Relaxed structures: Pm-3m Ti3AlC(100) on Pnma Ca2Ge(100)

5 cells of Ti3AlC(100) on 2 of Ca2Ge(100), with [02-1] along [001]; the film is strained by +3.6% and −3.3% in the plane and +0.1% along its normal. The learned potential PET-MAD placed the film on the substrate, for up to three pairs of terminations. DFT then relaxed up to 6 Å on each side of the interface, with the rest of the substrate held and the rest of the film rigid, and the same atoms of each slab alone.

The interface (15 Al, 15 C, 48 Ca, 24 Ge and 45 Ti atoms), relaxed in r2SCAN+rVV10:
147
Lattice="0 8.9986 0 -9.6456 0 0 0 0 48" pbc="T T F"
Ca -8.441 7.314 6.859
Ca -3.619 7.314 6.859
Ca -8.445 3.648 7.333
Ca -3.622 3.648 7.333
Ge -6.031 5.561 7.954
Ge -1.208 5.561 7.954
Ge -8.44 0.964 8.427
Ge -3.617 0.964 8.427
Ca -6.027 8.479 9.053
Ca -1.205 8.479 9.053
Ca -6.025 2.901 9.939
Ca -1.202 2.901 9.939
Ca -8.438 6.122 10.305
Ca -3.615 6.122 10.305
Ca -8.441 0.69 11.393
Ca -3.618 0.69 11.393
Ge -6.029 8.071 12.046
Ge -1.206 8.071 12.046
Ge -8.44 3.572 12.1
Ge -3.617 3.572 12.1
Ca -6.029 5.186 12.802
Ca -1.206 5.186 12.802
Ca -6.029 1.605 13.836
Ca -1.206 1.605 13.836
Ca -8.44 7.394 14.117
Ca -3.617 7.394 14.117
Ca -8.44 3.813 15.152
Ca -3.617 3.813 15.152
Ge -8.44 0.927 15.907
Ge -3.617 0.927 15.907
Ge -6.029 5.427 15.854
Ge -1.206 5.427 15.854
Ca -6.029 8.312 16.61
Ca -1.206 8.312 16.61
Ca -6.029 2.895 17.644
Ca -1.206 2.895 17.644
Ca -8.44 6.104 17.925
Ca -3.617 6.104 17.925
Ca -8.44 0.687 18.96
Ca -3.617 0.687 18.96
Ge -8.44 3.572 19.715
Ge -3.617 3.572 19.715
Ge -6.029 8.071 19.662
Ge -1.206 8.071 19.662
Ca -6.029 5.186 20.417
Ca -1.206 5.186 20.417
Ca -6.029 1.605 21.452
Ca -1.206 1.605 21.452
Ca -8.44 7.394 21.733
Ca -3.617 7.394 21.733
Ca -8.44 3.813 22.767
Ca -3.617 3.813 22.767
Ge -8.434 0.993 23.506
Ge -6.029 5.427 23.47
Ge -1.206 5.427 23.47
Ge -3.617 0.808 23.605
Ca -1.065 8.303 24.252
Ca -6.186 8.319 24.375
Ca -1.089 2.771 25.148
Ca -3.547 6.118 25.205
Ca -6.163 2.936 25.298
Ca -8.736 5.763 25.818
Ca -3.42 0.775 26.659
Ge -3.583 3.747 26.673
Ge -8.021 3.403 27.804
Ca -8.373 0.283 28.074
Ca -5.889 5.561 28.183
Ca -1.174 3.875 28.399
Ca -2.325 7.17 28.433
Ca -5.251 2.416 28.657
Ge -5.361 8.345 28.891
Ge -1.553 1.044 29.116
Ti -9.16 2.066 30.638
Ti -8.24 4.654 30.61
C -8.257 0.188 30.745
Ti -3.51 0.187 30.699
C -6.307 5.504 30.703
Ti -7.243 7.387 30.726
C -0.569 3.874 30.786
C -2.475 7.349 30.839
C -4.443 2.053 30.896
Ti -0.579 8.351 30.882
Ti -2.459 2.816 31.018
Ti -4.444 6.539 31.011
Ti -6.32 1.024 31.065
Ti -1.568 5.577 31.298
Ti -5.341 3.812 31.374
Ti -8.302 0.204 32.915
Ti -0.406 3.696 32.936
Ti -6.485 5.673 32.931
Al -9.199 6.479 32.928
Al -1.454 1.097 32.966
Ti -4.255 1.802 32.999
Al -7.368 2.905 32.953
Ti -2.555 7.565 32.969
Al -5.401 8.262 32.983
Al -3.429 4.697 33.059
Ti -5.374 3.79 34.904
Ti -1.493 5.596 34.924
C -8.26 0.191 35.004
Ti -6.328 1.069 34.998
C -4.409 1.997 35.044
Ti -2.444 2.855 35.035
C -0.542 3.793 35.016
C -6.339 5.585 35.018
Ti -4.43 6.52 35.027
C -2.473 7.379 35.027
Ti -0.552 8.308 35.043
Ti -3.427 0.19 35.134
Ti -9.199 1.999 35.092
Ti -8.267 4.691 35.062
Ti -7.346 7.371 35.068
Ti -8.26 0.19 37.109
Al -1.512 1.09 37.101
Ti -4.402 1.99 37.109
Al -7.299 2.89 37.101
Ti -0.544 3.789 37.109
Al -3.441 4.69 37.101
Ti -6.331 5.589 37.109
Al -9.229 6.489 37.101
Ti -2.473 7.389 37.109
Al -5.37 8.289 37.101
C -8.263 0.19 39.185
Ti -3.435 0.193 39.182
Ti -6.334 1.089 39.158
Ti -9.223 1.993 39.182
C -4.404 1.99 39.185
Ti -2.476 2.889 39.158
Ti -5.364 3.792 39.182
C -0.546 3.79 39.185
Ti -8.263 4.689 39.158
C -6.334 5.589 39.185
Ti -1.506 5.592 39.182
Ti -4.405 6.489 39.158
Ti -7.293 7.392 39.182
C -2.475 7.389 39.185
Ti -0.546 8.288 39.158
Al -1.508 1.094 41.114
Al -7.295 2.894 41.114
Al -3.437 4.693 41.114
Al -9.224 6.493 41.114
Al -5.366 8.293 41.114
Ti -8.259 0.192 41.197
Ti -4.401 1.992 41.197
Ti -0.543 3.792 41.197
Ti -6.33 5.591 41.197
Ti -2.472 7.391 41.197

The strained slab of Pm-3m Ti3AlC(100) alone (15 Al, 15 C and 45 Ti atoms), relaxed in r2SCAN+rVV10:
75
Lattice="0 8.9986 0 -9.6456 0 0 0 0 24" pbc="T T F"
C -8.247 0.192 6.719
C -4.389 1.992 6.719
C -0.531 3.791 6.719
C -6.318 5.591 6.719
C -2.46 7.391 6.719
Ti -3.425 0.192 7.037
Ti -6.318 1.092 7.013
Ti -9.212 1.992 7.037
Ti -2.46 2.892 7.013
Ti -5.354 3.791 7.037
Ti -8.247 4.691 7.013
Ti -1.496 5.591 7.037
Ti -4.389 6.491 7.013
Ti -7.283 7.391 7.037
Ti -0.531 8.291 7.013
Ti -8.247 0.192 8.959
Al -1.495 1.092 8.953
Ti -4.389 1.991 8.959
Al -7.283 2.891 8.953
Ti -0.531 3.791 8.959
Al -3.425 4.691 8.953
Ti -6.318 5.591 8.959
Al -9.212 6.491 8.953
Ti -2.46 7.391 8.959
Al -5.354 8.29 8.953
C -8.247 0.192 11.04
Ti -3.424 0.192 11.035
Ti -6.318 1.091 11.046
Ti -9.212 1.992 11.035
C -4.389 1.992 11.04
Ti -2.46 2.891 11.046
Ti -5.354 3.791 11.035
C -0.531 3.791 11.04
Ti -8.247 4.691 11.046
C -6.318 5.591 11.04
Ti -1.495 5.591 11.035
Ti -4.389 6.491 11.046
Ti -7.283 7.391 11.035
C -2.46 7.391 11.04
Ti -0.531 8.29 11.046
Ti -8.245 0.192 13.124
Al -1.497 1.092 13.116
Ti -4.387 1.991 13.124
Al -7.284 2.892 13.116
Ti -0.529 3.791 13.124
Al -3.426 4.691 13.116
Ti -6.316 5.591 13.124
Al -9.213 6.491 13.116
Ti -2.458 7.39 13.124
Al -5.355 8.291 13.116
C -8.248 0.192 15.2
Ti -3.42 0.195 15.198
Ti -6.319 1.091 15.174
Ti -9.207 1.994 15.198
C -4.389 1.992 15.2
Ti -2.461 2.891 15.174
Ti -5.349 3.794 15.198
C -0.531 3.791 15.2
Ti -8.248 4.691 15.174
C -6.318 5.591 15.2
Ti -1.491 5.594 15.198
Ti -4.39 6.49 15.174
Ti -7.278 7.393 15.198
C -2.46 7.391 15.2
Ti -0.531 8.29 15.174
Al -1.492 1.096 17.13
Al -7.28 2.895 17.13
Al -3.422 4.695 17.13
Al -9.209 6.495 17.13
Al -5.351 8.294 17.13
Ti -8.244 0.194 17.213
Ti -4.386 1.994 17.213
Ti -0.528 3.793 17.213
Ti -6.315 5.593 17.213
Ti -2.457 7.393 17.213

The interface (15 Al, 15 C, 48 Ca, 24 Ge and 45 Ti atoms), relaxed in r2SCAN+rVV10:
147
Lattice="0 8.9986 0 -9.6456 0 0 0 0 48" pbc="T T F"
Ca -8.441 7.314 6.888
Ca -3.619 7.314 6.888
Ca -8.445 3.648 7.362
Ca -3.622 3.648 7.362
Ge -6.031 5.561 7.983
Ge -1.208 5.561 7.983
Ge -8.44 0.964 8.456
Ge -3.617 0.964 8.456
Ca -6.027 8.479 9.082
Ca -1.205 8.479 9.082
Ca -6.025 2.901 9.968
Ca -1.202 2.901 9.968
Ca -8.438 6.122 10.335
Ca -3.615 6.122 10.335
Ca -8.441 0.69 11.422
Ca -3.618 0.69 11.422
Ge -8.44 3.572 12.129
Ge -3.617 3.572 12.129
Ge -6.029 8.071 12.076
Ge -1.206 8.071 12.076
Ca -6.029 5.186 12.831
Ca -1.206 5.186 12.831
Ca -6.029 1.605 13.866
Ca -1.206 1.605 13.866
Ca -8.44 7.394 14.147
Ca -3.617 7.394 14.147
Ca -8.44 3.813 15.181
Ca -3.617 3.813 15.181
Ge -8.44 0.927 15.937
Ge -3.617 0.927 15.937
Ge -6.029 5.427 15.883
Ge -1.206 5.427 15.883
Ca -6.029 8.312 16.639
Ca -1.206 8.312 16.639
Ca -6.029 2.895 17.673
Ca -1.206 2.895 17.673
Ca -8.44 6.104 17.954
Ca -3.617 6.104 17.954
Ca -8.44 0.687 18.989
Ca -3.617 0.687 18.989
Ge -8.44 3.572 19.744
Ge -3.617 3.572 19.744
Ge -6.029 8.071 19.691
Ge -1.206 8.071 19.691
Ca -6.029 5.186 20.447
Ca -1.206 5.186 20.447
Ca -6.029 1.605 21.481
Ca -1.206 1.605 21.481
Ca -8.44 7.394 21.762
Ca -3.617 7.394 21.762
Ca -8.44 3.813 22.797
Ca -3.617 3.813 22.797
Ge -6.029 5.427 23.499
Ge -1.206 5.427 23.499
Ge -8.45 0.919 23.589
Ge -3.609 0.97 23.63
Ca -1.237 8.341 24.222
Ca -6.015 8.375 24.427
Ca -6.012 2.736 25.194
Ca -1.163 2.901 25.245
Ca -8.42 6.019 25.429
Ca -3.74 5.966 25.485
Ca -8.692 0.297 27.141
Ge -8.261 3.608 27.116
Ca -3.285 0.453 27.237
Ge -5.964 8.312 27.367
Ge -3.548 3.674 27.714
Ca -6.125 5.532 28.119
Ca -1.565 5.985 28.163
Ca -6.099 2.087 28.428
Ca -0.773 2.702 28.62
Ge -1.163 8.791 29.486
Ti -5.998 8.666 30.616
Al -8.706 0.725 30.7
Ti -2.577 1.725 30.717
Ti -7.999 3.549 30.7
Ti -3.999 4.975 30.697
Ti -9.548 6.841 30.723
Al -3.197 7.801 30.735
Al -1.197 4.359 30.987
Al -6.908 6.052 30.999
Al -5.125 2.497 31.116
Ti -1.153 8.797 32.546
C -2.14 1.578 32.722
Ti -0.21 2.472 32.74
C -7.93 3.38 32.744
C -4.084 5.176 32.739
C -0.211 6.998 32.744
C -5.99 8.789 32.716
Ti -4.047 0.621 32.817
Ti -7.013 1.56 32.817
Ti -2.16 6.123 32.819
Ti -5.019 6.98 32.786
Ti -7.921 7.893 32.785
Ti -3.113 3.384 32.889
Ti -6.022 4.293 32.943
Ti -8.907 5.178 32.905
Al -8.904 0.675 34.842
Ti -2.066 1.524 34.817
Ti -7.959 3.351 34.841
Ti -4.075 5.217 34.838
Ti -0.265 7.045 34.827
Ti -6.007 8.77 34.826
Al -5.032 2.467 34.86
Al -1.182 4.281 34.858
Al -6.976 6.093 34.87
Al -3.102 7.889 34.858
Ti -4.075 0.681 36.91
Ti -6.968 1.583 36.908
C -2.146 1.583 36.92
Ti -0.217 2.48 36.91
C -7.933 3.382 36.92
Ti -3.11 3.383 36.908
Ti -6.004 4.28 36.91
Ti -8.897 5.182 36.908
C -4.075 5.182 36.92
Ti -2.146 6.08 36.91
Ti -5.039 6.982 36.908
C -0.216 6.982 36.92
Ti -7.933 7.88 36.91
C -6.004 8.781 36.92
Ti -1.181 8.782 36.908
Al -8.897 0.683 39.005
Ti -2.147 1.582 38.975
Al -5.039 2.482 39.005
Ti -7.934 3.381 38.975
Al -1.181 4.282 39.005
Ti -4.076 5.181 38.975
Al -6.968 6.082 39.005
Ti -0.217 6.981 38.975
Al -3.11 7.881 39.005
Ti -6.005 8.781 38.975
Ti -4.072 0.682 40.914
Ti -6.968 1.581 40.898
Ti -0.214 2.482 40.914
Ti -3.11 3.381 40.898
Ti -6.001 4.282 40.914
Ti -8.898 5.18 40.898
Ti -2.143 6.082 40.914
Ti -5.039 6.98 40.898
Ti -7.93 7.881 40.914
Ti -1.181 8.78 40.898
C -2.143 1.585 41.188
C -7.93 3.384 41.188
C -4.072 5.184 41.188
C -0.213 6.984 41.188
C -6.001 8.783 41.188

The strained slab of Pm-3m Ti3AlC(100) alone (15 Al, 15 C and 45 Ti atoms), relaxed in r2SCAN+rVV10:
75
Lattice="0 8.9986 0 -9.6456 0 0 0 0 24" pbc="T T F"
Ti -2.14 1.583 6.739
Ti -7.927 3.383 6.739
Ti -4.069 5.183 6.739
Ti -0.21 6.982 6.739
Ti -5.998 8.782 6.739
Al -8.891 0.683 6.855
Al -5.033 2.483 6.855
Al -1.175 4.283 6.855
Al -6.962 6.083 6.855
Al -3.104 7.882 6.855
Ti -4.069 0.683 8.81
Ti -6.962 1.583 8.786
C -2.14 1.583 8.784
Ti -0.211 2.482 8.81
C -7.928 3.382 8.784
Ti -3.104 3.383 8.786
Ti -5.998 4.282 8.81
Ti -8.891 5.183 8.786
C -4.069 5.182 8.784
Ti -2.14 6.082 8.81
Ti -5.033 6.982 8.786
C -0.211 6.982 8.784
Ti -7.927 7.881 8.81
C -5.998 8.781 8.784
Ti -1.175 8.782 8.786
Al -8.892 0.683 10.876
Ti -2.139 1.582 10.855
Al -5.034 2.482 10.876
Ti -7.926 3.382 10.855
Al -1.175 4.282 10.876
Ti -4.068 5.182 10.855
Al -6.963 6.082 10.876
Ti -0.21 6.981 10.855
Al -3.104 7.881 10.876
Ti -5.997 8.781 10.855
Ti -4.07 0.681 12.935
Ti -6.963 1.583 12.933
C -2.14 1.583 12.945
Ti -0.212 2.481 12.935
C -7.928 3.382 12.945
Ti -3.105 3.383 12.933
Ti -5.999 4.28 12.935
Ti -8.892 5.183 12.933
C -4.069 5.182 12.945
Ti -2.141 6.08 12.935
Ti -5.034 6.982 12.933
C -0.211 6.982 12.945
Ti -7.928 7.88 12.935
C -5.998 8.782 12.945
Ti -1.175 8.782 12.933
Al -8.892 0.683 15.03
Ti -2.141 1.582 15
Al -5.033 2.483 15.03
Ti -7.929 3.382 15
Al -1.175 4.282 15.03
Ti -4.07 5.181 15
Al -6.963 6.082 15.03
Ti -0.212 6.981 15
Al -3.104 7.882 15.03
Ti -6 8.781 15
Ti -4.067 0.683 16.94
Ti -6.963 1.581 16.924
Ti -0.209 2.482 16.94
Ti -3.105 3.381 16.924
Ti -5.996 4.282 16.94
Ti -8.892 5.181 16.924
Ti -2.138 6.082 16.94
Ti -5.034 6.98 16.924
Ti -7.925 7.881 16.94
Ti -1.176 8.78 16.924
C -2.137 1.585 17.214
C -7.925 3.385 17.214
C -4.066 5.184 17.214
C -0.208 6.984 17.214
C -5.995 8.784 17.214
